Relaxed point defects in Ca3MoO6 (R-3)

Each is one defect in a periodic cell, named by the atoms that it adds and removes. Nearby atoms may have rearranged, and its site needn't be the most stable one. Unless it was free, the lattice is the bulk crystal's, which may come from another functional.

Ca in place of one Mo atom (Ca25Mo7O48, charge -2), loosely relaxed in r2SCAN:
80
Lattice="0 0 -10.9386 -9.3468 5.3964 -3.6462 9.3468 5.3964 -3.6462" pbc="T T T"
O 0.589 9.352 -17.133
Mo -4.637 8.077 -16.377
Mo 4.642 8.081 -16.368
Ca -1.436 9.052 -16.073
O 3.034 8.248 -15.377
O -4.034 6.589 -15.308
O 5.234 6.585 -15.309
O 7.763 5.589 -13.696
O -1.566 5.534 -13.452
O 0.982 6.568 -13.483
O 0.575 3.991 -13.371
Ca -3.812 5.884 -13.152
Ca 5.54 5.899 -13.141
Ca 2.345 8.462 -13.14
Ca -1.479 3.505 -12.328
Ca -7.02 5.062 -12.3
Ca 2.343 5.068 -12.31
Ca -0.853 7.328 -12.178
O -5.583 6.888 -12.113
O -3.087 7.913 -12.122
O 3.726 6.862 -12.042
O 3.134 2.932 -11.668
O -3.731 3.97 -11.652
O 5.751 3.953 -11.702
O 0.638 8.813 -11.716
Mo -4.63 8.115 -10.969
O 8.038 5.654 -10.826
O -1.021 4.071 -10.156
O -7.409 5.135 -10.198
O 1.576 5.157 -10.149
O -0.697 6.789 -10.054
O 0.96 1.196 -9.871
O -4.042 6.653 -9.863
O 5.215 6.676 -9.783
O 3.152 8.297 -9.753
Ca 0.89 8.514 -9.585
Ca 2.359 3.012 -9.512
Ca -3.23 4.537 -9.503
Ca 6.162 4.643 -9.516
Mo -0.018 5.305 -9.034
Ca -9.261 5.395 -8.891
Ca -0.915 2.061 -8.784
Ca -6.133 6.283 -8.764
Ca 3.22 6.237 -8.685
Ca -2.346 7.722 -8.666
O -3.165 2.481 -8.453
O 4.13 4.146 -8.475
O -0.894 9.5 -8.489
O -5.227 4.166 -8.329
O 0.598 3.78 -8.094
O -1.605 5.528 -7.975
O 7.382 5.609 -7.958
O 0.981 6.572 -8.003
Mo -4.663 2.708 -7.272
O -0.881 1.591 -6.619
O -5.53 6.806 -6.497
O 3.687 6.78 -6.521
O -2.989 7.888 -6.485
O 3.154 2.967 -6.272
O -3.701 3.913 -6.109
O 5.614 3.873 -6.092
Ca 0.872 3.165 -5.885
Ca 6.985 5.701 -5.855
Ca 1.449 7.236 -5.86
Ca -2.319 5.733 -5.814
Ca -2.401 2.309 -4.951
Ca -5.525 4.861 -5.047
Ca 3.792 4.858 -5.039
O -7.783 5.161 -4.877
O -0.939 4.164 -4.781
O 1.516 5.159 -4.806
O -0.599 6.895 -4.688
O 1.249 1.649 -4.348
Mo -9.303 5.375 -3.757
Mo 0.011 5.362 -3.627
O -5.29 4.174 -2.87
O -3.081 2.508 -2.786
O 4.072 4.184 -2.843
Ca 1.529 1.898 -2.256
O -0.526 1.425 -1.219

Ca in place of one Mo atom (Ca25Mo7O48), loosely relaxed in r2SCAN:
80
Lattice="0 0 -10.9386 -9.3468 5.3964 -3.6462 9.3468 5.3964 -3.6462" pbc="T T T"
O 0.599 9.365 -17.123
Mo -4.644 8.07 -16.377
Mo 4.648 8.097 -16.355
Ca -1.462 8.991 -16.158
O -4.033 6.59 -15.32
O 5.231 6.604 -15.295
O 3.027 8.299 -15.346
O 7.769 5.599 -13.679
O -1.565 5.527 -13.475
O 0.971 6.557 -13.468
O 0.587 3.97 -13.414
Ca -3.811 5.897 -13.162
Ca 5.543 5.898 -13.134
Ca 2.369 8.415 -13.137
Ca -1.464 3.515 -12.341
Ca -7.013 5.071 -12.324
Ca 2.339 5.055 -12.308
Ca -0.869 7.294 -12.188
O -5.594 6.883 -12.087
O -3.092 7.91 -12.115
O 3.73 6.856 -12.033
O 3.13 2.922 -11.668
O 5.766 3.945 -11.703
O -3.72 3.979 -11.662
O 0.634 8.822 -11.729
Mo -4.631 8.109 -10.955
O 8.02 5.636 -10.835
O -1.009 4.096 -10.179
O -7.463 5.171 -10.151
O 1.585 5.161 -10.136
O -0.672 6.809 -10.058
O 0.97 1.196 -9.863
O -4.043 6.653 -9.847
O 5.231 6.667 -9.776
O 3.154 8.297 -9.761
Ca 0.896 8.509 -9.554
Ca 2.362 3.017 -9.51
Ca -3.217 4.537 -9.508
Ca 6.093 4.598 -9.527
Mo -0.003 5.323 -9.038
Ca -0.91 2.13 -8.88
Ca -9.293 5.374 -8.861
Ca 3.221 6.244 -8.671
Ca -6.065 6.297 -8.704
Ca -2.339 7.722 -8.681
O 4.115 4.143 -8.452
O -0.897 9.505 -8.469
O -3.146 2.481 -8.427
O -5.23 4.15 -8.355
O 0.584 3.772 -8.093
O -1.6 5.532 -7.994
O 7.385 5.613 -7.964
O 0.985 6.578 -7.994
Mo -4.661 2.708 -7.27
O -0.907 1.496 -6.674
O -5.564 6.796 -6.489
O 3.686 6.807 -6.496
O -3.018 7.869 -6.512
O 3.17 2.955 -6.227
O -3.707 3.912 -6.11
O 5.627 3.89 -6.109
Ca 0.91 3.224 -5.904
Ca 1.457 7.251 -5.852
Ca -2.319 5.722 -5.835
Ca 6.979 5.715 -5.799
Ca -5.526 4.859 -5.036
Ca 3.803 4.868 -5.025
Ca -2.434 2.354 -4.934
O -7.786 5.161 -4.88
O -0.926 4.147 -4.803
O 1.527 5.172 -4.809
O -0.594 6.88 -4.71
O 1.225 1.616 -4.383
Mo -9.288 5.376 -3.75
Mo 0.01 5.366 -3.646
O -5.3 4.187 -2.853
O -3.083 2.502 -2.787
O 4.076 4.178 -2.834
Ca 1.531 1.895 -2.242
O -0.522 1.428 -1.209

Ca in place of one Mo atom (Ca25Mo7O48, charge +2), loosely relaxed in r2SCAN:
80
Lattice="0 0 -10.9386 -9.3468 5.3964 -3.6462 9.3468 5.3964 -3.6462" pbc="T T T"
O 0.61 9.37 -17.139
Mo -4.661 8.071 -16.387
Ca -1.48 8.945 -16.231
O -4.039 6.612 -15.326
O 5.233 6.635 -15.283
O 3.028 8.328 -15.319
O -5.317 4.206 -13.768
O 7.78 5.61 -13.64
O 0.583 3.973 -13.451
O -1.569 5.549 -13.5
O 0.953 6.563 -13.459
Ca -3.817 5.918 -13.169
Ca 5.541 5.91 -13.129
Ca 2.383 8.392 -13.119
Mo -4.702 2.735 -12.692
Ca -1.458 3.546 -12.367
Ca 0.043 10.753 -12.414
Ca -7.039 5.093 -12.295
Ca 2.334 5.058 -12.313
Ca -0.874 7.307 -12.2
O -5.605 6.886 -12.063
O -3.098 7.911 -12.107
O 3.737 6.864 -12.012
O 3.109 2.923 -11.673
O -3.715 4 -11.658
O 5.736 3.967 -11.724
O 0.661 8.812 -11.681
Mo -4.636 8.113 -10.952
O 8.189 5.039 -10.774
O -1.008 4.158 -10.22
O -7.485 5.178 -10.075
O 1.596 5.168 -10.115
O -0.646 6.834 -10.06
O 0.979 1.202 -9.865
O -4.045 6.664 -9.841
O 5.253 6.67 -9.77
O 3.169 8.298 -9.739
Ca 2.366 3.016 -9.513
Ca -3.21 4.557 -9.498
Ca 6.072 4.573 -9.537
Ca 0.914 8.513 -9.499
Ca -0.917 2.2 -9.005
Mo 0.02 5.348 -9.032
Ca -6.037 6.318 -8.674
Ca -2.336 7.742 -8.702
Ca 3.245 6.244 -8.647
O -0.908 9.528 -8.459
O -3.112 2.483 -8.387
O -5.213 4.143 -8.354
O 4.109 4.142 -8.449
O 0.54 3.761 -8.101
O -1.592 5.558 -8.012
O 7.357 5.661 -7.967
O 1 6.579 -7.979
Mo -4.666 2.707 -7.247
O -0.938 0.988 -6.99
O -5.608 6.797 -6.477
O 3.691 6.836 -6.477
O -3.076 7.856 -6.55
O 3.187 2.971 -6.2
O -3.716 3.925 -6.095
O 5.637 3.911 -6.128
Ca 0.953 3.317 -5.916
Ca -2.33 5.724 -5.856
Ca 6.966 5.745 -5.767
Ca 1.468 7.271 -5.839
Ca -5.537 4.876 -5.017
Ca 3.816 4.888 -5.009
Ca -2.442 2.402 -4.926
O -7.802 5.179 -4.893
O -0.915 4.155 -4.827
O 1.543 5.211 -4.798
O -0.594 6.877 -4.745
O 1.202 1.665 -4.421
Mo -9.281 5.38 -3.743
Mo -0.004 5.395 -3.671
O -3.094 2.525 -2.792
O 4.062 4.189 -2.832
Ca 1.518 1.914 -2.235
O -0.537 1.455 -1.17

Ca in place of one Mo atom (Ca25Mo7O48, charge -1, atomic moments summing to 0.8 μB), loosely relaxed in r2SCAN:
80
Lattice="0 0 -10.9386 -9.3468 5.3964 -3.6462 9.3468 5.3964 -3.6462" pbc="T T T"
O 0.598 9.367 -17.125
Mo -4.633 8.075 -16.369
Mo 4.639 8.097 -16.353
Ca -1.444 9.037 -16.103
O -4.033 6.59 -15.308
O 5.213 6.601 -15.291
O 3.019 8.325 -15.343
O 7.756 5.597 -13.715
O -1.56 5.523 -13.472
O 0.988 6.555 -13.494
O 0.587 3.971 -13.397
Ca -3.803 5.889 -13.15
Ca 5.537 5.897 -13.128
Ca 2.356 8.433 -13.113
Ca 0.023 10.755 -12.504
Ca -7.014 5.091 -12.35
Ca -1.47 3.51 -12.331
Ca 2.343 5.061 -12.306
Ca -0.848 7.299 -12.181
O -5.586 6.891 -12.109
O -3.082 7.92 -12.126
O 3.724 6.862 -12.037
O 3.126 2.92 -11.673
O 5.754 3.95 -11.694
O -3.724 3.98 -11.655
O 0.634 8.806 -11.736
Mo -4.627 8.119 -10.969
O 8.026 5.638 -10.836
O -1.011 4.071 -10.163
O -7.443 5.214 -10.165
O 1.586 5.165 -10.14
O -0.691 6.785 -10.053
O 0.961 1.199 -9.88
O -4.03 6.652 -9.866
O 5.22 6.678 -9.781
O 3.155 8.301 -9.758
Ca 0.887 8.503 -9.591
Ca 2.357 3.022 -9.515
Ca -3.211 4.533 -9.503
Ca 6.124 4.634 -9.524
Mo -0.013 5.314 -9.038
Ca -0.916 2.081 -8.814
Ca 3.221 6.248 -8.673
Ca -6.028 6.312 -8.693
Ca -2.336 7.721 -8.672
O 4.121 4.15 -8.461
O -0.893 9.501 -8.493
O -3.16 2.48 -8.442
O -5.229 4.161 -8.353
O 0.595 3.773 -8.098
O -1.603 5.528 -7.98
O 0.982 6.578 -7.996
O 7.377 5.611 -7.94
Mo 0.04 10.768 -7.411
Mo -4.658 2.708 -7.267
O -0.876 1.529 -6.638
O -5.545 6.797 -6.483
O 3.67 6.806 -6.49
O -3.004 7.879 -6.497
O 3.165 2.949 -6.249
O -3.701 3.917 -6.112
O 5.614 3.879 -6.094
Ca 0.878 3.166 -5.919
Ca -2.316 5.731 -5.82
Ca 6.968 5.715 -5.811
Ca 1.445 7.249 -5.848
Ca -5.523 4.858 -5.04
Ca 3.787 4.861 -5.032
Ca -2.416 2.327 -4.945
O -7.787 5.155 -4.883
O -0.928 4.145 -4.801
O 1.514 5.151 -4.826
O -0.6 6.892 -4.693
O 1.27 1.581 -4.393
Mo 0.016 5.353 -3.642
O -5.304 4.193 -2.857
O -3.096 2.51 -2.781
O 4.071 4.175 -2.84
Ca 1.534 1.883 -2.254
O -0.522 1.425 -1.231

Ca in place of one Mo atom (Ca25Mo7O48, charge +1, atomic moments summing to 2.5 μB), loosely relaxed in r2SCAN:
80
Lattice="0 0 -10.9386 -9.3468 5.3964 -3.6462 9.3468 5.3964 -3.6462" pbc="T T T"
O 0.612 9.384 -17.121
Ca -1.478 8.961 -16.24
O -4.037 6.614 -15.332
O 5.203 6.64 -15.257
O 3.019 8.367 -15.316
O 7.761 5.615 -13.706
O -1.563 5.518 -13.513
O 0.977 6.552 -13.503
O 0.591 3.965 -13.438
Ca -3.796 5.904 -13.179
Ca 5.529 5.905 -13.129
Ca 2.367 8.405 -13.098
Mo -4.717 2.741 -12.683
Ca 0.027 10.663 -12.369
Ca -1.452 3.534 -12.341
Ca -7 5.103 -12.334
Ca 2.327 5.058 -12.311
Ca -0.843 7.242 -12.171
O -5.58 6.903 -12.107
O -3.067 7.933 -12.137
O 3.728 6.859 -12.02
O 3.119 2.925 -11.69
O -3.715 4.011 -11.664
O 5.778 3.961 -11.74
O 0.642 8.764 -11.695
Mo -4.624 8.105 -10.978
O 8.081 5.505 -10.802
O -1.002 4.096 -10.182
O 1.59 5.172 -10.122
O -7.508 5.265 -10.111
O -0.668 6.795 -10.035
O 0.973 1.197 -9.863
O -4.013 6.667 -9.873
O 5.255 6.666 -9.767
O 3.172 8.291 -9.743
Ca 5.995 4.55 -9.585
Ca 2.348 3.029 -9.536
Ca -3.202 4.529 -9.503
Ca 0.906 8.474 -9.536
Mo -0.002 5.327 -9.027
Ca -0.912 2.15 -8.919
Ca -5.989 6.308 -8.685
Ca -2.324 7.732 -8.702
Ca 3.226 6.248 -8.643
O 4.093 4.141 -8.457
O -0.887 9.512 -8.472
O -3.127 2.466 -8.394
O -5.216 4.144 -8.358
O 0.57 3.733 -8.097
O -1.598 5.521 -7.991
O 0.991 6.561 -7.968
O 7.295 5.567 -7.903
Mo -4.668 2.7 -7.257
O -1.002 1.331 -6.662
O -3.057 7.853 -6.557
O -5.592 6.794 -6.492
O 3.69 6.839 -6.471
O 3.227 2.963 -6.202
O 5.678 3.94 -6.177
O -3.712 3.918 -6.091
Ca 0.951 3.271 -5.924
Ca -2.315 5.721 -5.844
Ca 1.467 7.265 -5.834
Ca 6.944 5.772 -5.638
Mo -4.654 8.075 -5.462
Ca -5.53 4.876 -5.038
Ca 3.816 4.894 -5.033
Ca -2.513 2.414 -4.883
O -7.793 5.17 -4.902
O -0.912 4.118 -4.832
O 1.543 5.179 -4.822
O -0.594 6.874 -4.737
O 1.239 1.559 -4.499
Mo -9.276 5.379 -3.757
Mo 0.016 5.361 -3.667
O -5.304 4.208 -2.853
O -3.081 2.501 -2.75
O 4.068 4.184 -2.848
Ca 1.533 1.899 -2.288
O -0.497 1.445 -1.224

Ca in place of one Mo atom (Ca25Mo7O48, charge +1, atomic moments summing to 2.5 μB), loosely relaxed in HSE06:
80
Lattice="0 0 -10.9386 -9.3468 5.3964 -3.6462 9.3468 5.3964 -3.6462" pbc="T T T"
O 0.61 9.395 -17.129
Ca -1.49 8.945 -16.284
O -4.047 6.626 -15.34
O 5.176 6.648 -15.255
O 3.032 8.39 -15.323
O 7.771 5.62 -13.724
O -1.549 5.523 -13.505
O 0.971 6.54 -13.51
O 0.587 3.979 -13.448
Ca -3.787 5.923 -13.181
Ca 5.528 5.909 -13.131
Ca 2.365 8.385 -13.093
Mo -4.72 2.747 -12.677
Ca -6.988 5.115 -12.357
Ca -1.444 3.532 -12.338
Ca 2.326 5.053 -12.308
Ca 0.055 10.654 -12.35
Ca -0.842 7.245 -12.157
O -5.565 6.915 -12.089
O -3.077 7.951 -12.125
O 3.732 6.859 -12.001
O 5.787 3.945 -11.767
O 3.138 2.936 -11.697
O -3.715 3.997 -11.668
O 0.652 8.751 -11.703
Mo -4.62 8.119 -10.963
O 8.079 5.523 -10.776
O -1.005 4.097 -10.173
O 1.573 5.155 -10.122
O -7.501 5.272 -10.117
O -0.654 6.777 -10.031
O 0.967 1.193 -9.872
O -4.011 6.681 -9.88
O 5.258 6.68 -9.765
O 3.182 8.29 -9.754
Ca 5.95 4.534 -9.624
Ca 0.909 8.47 -9.551
Ca 2.35 3.027 -9.534
Ca -3.204 4.528 -9.51
Mo 0 5.32 -9.024
Ca -0.913 2.157 -8.918
Ca -5.972 6.318 -8.678
Ca -2.318 7.731 -8.714
Ca 3.228 6.249 -8.636
O 4.091 4.137 -8.452
O -0.877 9.517 -8.459
O -3.142 2.47 -8.39
O -5.216 4.129 -8.35
O 0.561 3.742 -8.093
O -1.58 5.522 -7.999
O 0.993 6.535 -7.973
O 7.276 5.532 -7.9
Mo -4.668 2.699 -7.261
O -1.01 1.332 -6.648
O -3.073 7.838 -6.568
O -5.588 6.809 -6.489
O 3.687 6.867 -6.465
O 3.24 2.967 -6.207
O 5.672 3.939 -6.175
O -3.723 3.915 -6.098
Ca 0.954 3.266 -5.911
Ca -2.312 5.715 -5.857
Ca 1.46 7.266 -5.836
Ca 6.926 5.771 -5.597
Mo -4.657 8.072 -5.471
Ca -5.531 4.877 -5.036
Ca 3.805 4.895 -5.03
Ca -2.546 2.447 -4.86
O -7.795 5.174 -4.89
O -0.915 4.126 -4.813
O 1.525 5.179 -4.817
O -0.597 6.86 -4.734
O 1.265 1.542 -4.515
Mo -9.267 5.382 -3.76
Mo 0.011 5.366 -3.664
O -5.274 4.206 -2.849
O 4.084 4.174 -2.849
O -3.088 2.481 -2.73
Ca 1.524 1.905 -2.313
O -0.493 1.431 -1.224

Ca in place of one Mo atom (Ca25Mo7O48, charge -1, atomic moments summing to 0.8 μB), loosely relaxed in HSE06:
80
Lattice="0 0 -10.9386 -9.3468 5.3964 -3.6462 9.3468 5.3964 -3.6462" pbc="T T T"
O 0.574 9.381 -17.144
Mo -4.626 8.082 -16.36
Mo 4.638 8.109 -16.35
Ca -1.448 9.053 -16.097
O -4.041 6.604 -15.311
O 5.176 6.624 -15.295
O 3.018 8.382 -15.347
O 7.761 5.601 -13.727
O -1.545 5.516 -13.466
O 0.988 6.525 -13.494
O 0.585 3.969 -13.416
Ca -3.796 5.902 -13.155
Ca 5.525 5.902 -13.139
Ca 2.349 8.396 -13.1
Ca -0.009 10.752 -12.461
Ca -7.006 5.099 -12.419
Ca -1.466 3.507 -12.324
Ca 2.341 5.049 -12.295
Ca -0.85 7.28 -12.162
O -5.578 6.901 -12.102
O -3.091 7.924 -12.106
O 3.721 6.862 -12.033
O 0.626 8.798 -11.756
O 3.138 2.926 -11.682
O 5.744 3.939 -11.697
O -3.723 3.968 -11.657
Mo -4.622 8.122 -10.96
O 8.057 5.61 -10.805
O -1.007 4.083 -10.152
O -7.398 5.228 -10.178
O 1.573 5.152 -10.128
O -0.669 6.774 -10.043
O 0.945 1.197 -9.898
O -4.018 6.656 -9.872
O 5.202 6.687 -9.794
O 3.156 8.304 -9.771
Ca 0.891 8.51 -9.607
Ca 2.359 3.021 -9.52
Ca -3.211 4.525 -9.509
Ca 6.13 4.649 -9.508
Mo -0.011 5.306 -9.025
Ca -0.917 2.066 -8.782
Ca -5.99 6.312 -8.666
Ca 3.218 6.252 -8.659
Ca -2.329 7.721 -8.671
O -0.887 9.514 -8.5
O -3.175 2.473 -8.43
O -5.235 4.135 -8.36
O 4.128 4.145 -8.437
O 0.592 3.781 -8.089
O -1.583 5.533 -7.977
O 0.982 6.558 -7.998
O 7.348 5.645 -7.942
Mo -4.659 2.706 -7.266
O -0.848 1.516 -6.628
O -5.538 6.81 -6.469
O 3.655 6.841 -6.476
O -3.016 7.877 -6.491
O 3.185 2.941 -6.251
O -3.716 3.914 -6.135
O 5.607 3.87 -6.093
Ca 0.892 3.149 -5.901
Ca -2.309 5.732 -5.819
Ca 6.947 5.714 -5.844
Ca 1.434 7.258 -5.846
Ca -2.419 2.326 -4.958
Ca -5.527 4.859 -5.038
Ca 3.78 4.859 -5.03
O -7.795 5.165 -4.873
O -0.923 4.151 -4.786
O 1.506 5.155 -4.817
O -0.595 6.881 -4.676
O 1.311 1.531 -4.444
Mo -9.322 5.383 -3.784
Mo 0.018 5.347 -3.646
O -5.296 4.204 -2.854
O -3.131 2.525 -2.779
O 4.086 4.165 -2.84
Ca 1.531 1.877 -2.302
O -0.524 1.416 -1.247

Ca in place of one Mo atom (Ca25Mo7O48, charge -2), loosely relaxed in HSE06:
80
Lattice="0 0 -10.9386 -9.3468 5.3964 -3.6462 9.3468 5.3964 -3.6462" pbc="T T T"
O 0.584 9.363 -17.138
Mo -4.636 8.077 -16.378
Mo 4.644 8.079 -16.367
Ca -1.439 9.05 -16.087
O 3.054 8.252 -15.38
O -4.051 6.598 -15.314
O 5.226 6.589 -15.319
O 7.774 5.586 -13.704
O -1.557 5.533 -13.454
O 0.977 6.554 -13.492
O 0.571 4.007 -13.375
Ca -3.81 5.89 -13.156
Ca 5.54 5.904 -13.146
Ca 2.337 8.462 -13.14
Ca -1.48 3.503 -12.324
Ca -7.019 5.063 -12.282
Ca 2.345 5.075 -12.301
Ca -0.847 7.317 -12.162
O -5.574 6.897 -12.103
O -3.093 7.918 -12.107
O 3.731 6.87 -12.034
O 3.145 2.941 -11.676
O 5.754 3.938 -11.705
O -3.73 3.954 -11.657
O 0.626 8.811 -11.724
Mo -4.63 8.115 -10.967
O 8.034 5.66 -10.825
O -1.02 4.087 -10.15
O -7.412 5.125 -10.19
O 1.565 5.147 -10.141
O -0.681 6.776 -10.046
O 0.953 1.186 -9.878
O -4.042 6.661 -9.871
O 5.204 6.686 -9.795
O 3.159 8.296 -9.761
Ca 0.891 8.516 -9.604
Ca 2.362 3.009 -9.515
Ca -3.234 4.534 -9.508
Ca 6.149 4.655 -9.511
Mo -0.016 5.305 -9.033
Ca -9.259 5.396 -8.883
Ca -0.92 2.063 -8.782
Ca -6.136 6.282 -8.768
Ca 3.224 6.24 -8.677
Ca -2.341 7.725 -8.666
O 4.134 4.14 -8.459
O -0.882 9.511 -8.488
O -3.178 2.485 -8.445
O -5.226 4.157 -8.318
O 0.585 3.789 -8.094
O -1.587 5.536 -7.978
O 7.379 5.618 -7.969
O 0.983 6.555 -8.007
Mo -4.665 2.709 -7.272
O -0.877 1.572 -6.627
O -5.527 6.825 -6.491
O 3.688 6.797 -6.515
O -3.007 7.878 -6.487
O 3.167 2.966 -6.282
O -3.71 3.905 -6.119
O 5.609 3.865 -6.102
Ca 0.873 3.162 -5.881
Ca 6.986 5.699 -5.878
Ca 1.448 7.237 -5.86
Ca -2.318 5.73 -5.815
Ca -2.404 2.305 -4.955
Ca -5.526 4.856 -5.04
Ca 3.79 4.856 -5.034
O -7.794 5.165 -4.869
O -0.931 4.174 -4.766
O 1.505 5.16 -4.794
O -0.596 6.887 -4.68
O 1.257 1.645 -4.357
Mo -9.303 5.375 -3.758
Mo 0.013 5.364 -3.624
O -5.277 4.168 -2.86
O -3.097 2.502 -2.785
O 4.09 4.179 -2.837
Ca 1.523 1.904 -2.272
O -0.522 1.413 -1.213

Ca in place of one Mo atom (Ca25Mo7O48, charge -3, atomic moments summing to 0.9 μB), relaxed in HSE06:
80
Lattice="0 0 -10.9386 -9.3468 5.3964 -3.6462 9.3468 5.3964 -3.6462" pbc="T T T"
O 0.59 9.364 -17.117
Mo -4.648 8.089 -16.39
Ca -1.416 8.908 -15.979
O 3.066 8.257 -15.421
O -4.047 6.606 -15.321
O 5.253 6.601 -15.346
O -1.064 9.117 -13.791
O -1.552 5.588 -13.455
O 7.827 5.591 -13.45
O 0.953 6.587 -13.505
O 0.567 4.005 -13.383
Ca -3.806 5.909 -13.169
Ca 5.55 5.904 -13.169
Ca 2.315 8.5 -13.225
Ca 2.331 5.091 -12.355
Ca -1.477 3.548 -12.348
Ca -6.999 5.079 -12.32
Ca -0.882 7.451 -12.281
O -5.599 6.913 -12.124
O 3.705 6.895 -12.113
O -3.147 7.845 -12.018
O 3.125 2.963 -11.688
O -3.724 3.972 -11.68
O 5.709 3.966 -11.728
O 0.659 8.95 -11.731
Mo 4.655 8.099 -10.968
O -1.009 4.169 -10.178
O -7.374 5.172 -10.243
O 1.574 5.207 -10.201
O -0.663 6.884 -10.082
O 5.2 6.647 -9.905
O 0.95 1.236 -9.843
O -4.102 6.67 -9.803
O 3.133 8.303 -9.795
Ca 0.857 8.596 -9.563
Ca 2.362 3.057 -9.53
Ca 6.192 4.538 -9.471
Ca -3.255 4.564 -9.529
Mo -0.004 5.393 -9.098
Ca -0.899 2.211 -8.687
Ca 3.233 6.25 -8.718
Ca -6.187 6.279 -8.726
Ca -2.363 7.754 -8.68
O -3.198 2.508 -8.495
O 4.119 4.143 -8.441
O -5.253 4.153 -8.365
O -0.945 9.571 -8.412
O 0.656 3.949 -8.116
O 1.001 6.672 -8.068
O -1.585 5.588 -8.023
O 7.354 5.658 -8.001
Mo 4.669 2.702 -7.294
O -0.805 1.866 -6.61
O 3.706 6.802 -6.55
O -5.578 6.819 -6.461
O -3.049 7.854 -6.503
O 3.138 2.96 -6.255
O -3.745 3.908 -6.167
O 5.593 3.887 -6.108
Ca 0.822 3.181 -5.875
Ca -2.33 5.699 -5.861
Ca 6.99 5.723 -5.923
Ca 1.465 7.229 -5.894
Ca 0.011 0.115 -5.454
Mo 4.666 8.086 -5.473
Ca -2.359 2.312 -5.083
Ca -5.543 4.868 -5.057
Ca 3.791 4.867 -5.053
O -7.823 5.183 -4.787
O 1.531 5.169 -4.772
O -0.567 6.786 -4.828
O -0.976 4.187 -4.697
O 1.225 1.631 -4.328
Mo 0.008 5.381 -3.646
O -5.268 4.183 -2.887
O 4.091 4.178 -2.875
O -3.097 2.532 -2.825
Ca 1.473 1.888 -2.25
O -0.596 1.429 -1.115
Mo 0.002 0.007 -0.005

Ca in place of one Mo atom (Ca25Mo7O48, charge -4), relaxed in HSE06:
80
Lattice="0 0 -10.9386 -9.3468 5.3964 -3.6462 9.3468 5.3964 -3.6462" pbc="T T T"
O 0.591 9.365 -17.115
Ca -1.454 8.916 -15.964
O 3.081 8.263 -15.418
O -4.049 6.621 -15.325
O 5.248 6.601 -15.349
O -1.198 9.178 -13.895
O 7.811 5.6 -13.469
O 0.984 6.606 -13.547
O 0.568 4.015 -13.386
O -1.525 5.627 -13.442
Ca -3.777 5.931 -13.165
Ca 5.53 5.913 -13.179
Ca 2.326 8.514 -13.164
Ca 2.324 5.093 -12.362
Ca -0.811 7.638 -12.362
Ca -1.462 3.563 -12.345
Ca -6.995 5.077 -12.319
O -5.587 6.91 -12.137
O 3.713 6.891 -12.084
O -3.135 7.844 -11.979
O 5.613 3.994 -11.773
O 3.091 2.95 -11.702
O -3.711 3.979 -11.68
O 0.8 8.95 -11.631
O -1.01 4.151 -10.174
O -7.352 5.168 -10.25
O 1.587 5.2 -10.202
O -0.653 6.858 -10.108
O 5.225 6.639 -9.899
O 0.94 1.228 -9.823
O -4.112 6.663 -9.793
O 3.189 8.294 -9.742
Ca 0.898 8.597 -9.561
Ca 2.352 3.047 -9.532
Ca 6.208 4.522 -9.518
Ca -3.25 4.56 -9.52
Mo -0.001 5.397 -9.117
Ca -0.9 2.198 -8.672
Ca 3.247 6.234 -8.713
Ca -6.211 6.273 -8.715
Ca -2.354 7.747 -8.701
O -3.191 2.501 -8.491
O 4.11 4.131 -8.44
O -0.942 9.566 -8.41
O -5.228 4.156 -8.334
O 0.65 3.937 -8.125
O 1.008 6.644 -8.059
O -1.59 5.595 -8.031
O 7.349 5.626 -7.983
Mo -4.675 2.699 -7.294
Mo 4.672 2.699 -7.293
O -0.802 1.844 -6.603
O 3.708 6.815 -6.554
O -5.615 6.801 -6.46
O -3.092 7.845 -6.531
O 3.132 2.95 -6.254
O -3.715 3.904 -6.149
O 5.585 3.885 -6.096
Ca 0.809 3.157 -5.871
Ca -2.326 5.701 -5.872
Ca 6.993 5.717 -5.914
Ca 1.46 7.232 -5.888
Ca -0.001 0.001 -5.471
Ca -2.328 2.28 -5.07
Ca -5.533 4.881 -5.054
Ca 3.774 4.864 -5.068
O -7.814 5.195 -4.764
O 1.522 5.167 -4.791
O -0.571 6.779 -4.847
O -0.987 4.189 -4.686
O 1.195 1.617 -4.338
Mo -0.001 5.398 -3.647
O -5.25 4.194 -2.884
O 4.047 4.173 -2.908
O -3.084 2.532 -2.815
Ca 1.452 1.879 -2.269
Mo -4.675 2.699 -1.824
Mo 4.672 2.699 -1.824
O -0.593 1.43 -1.119
Mo -0.001 0.001 -0.001
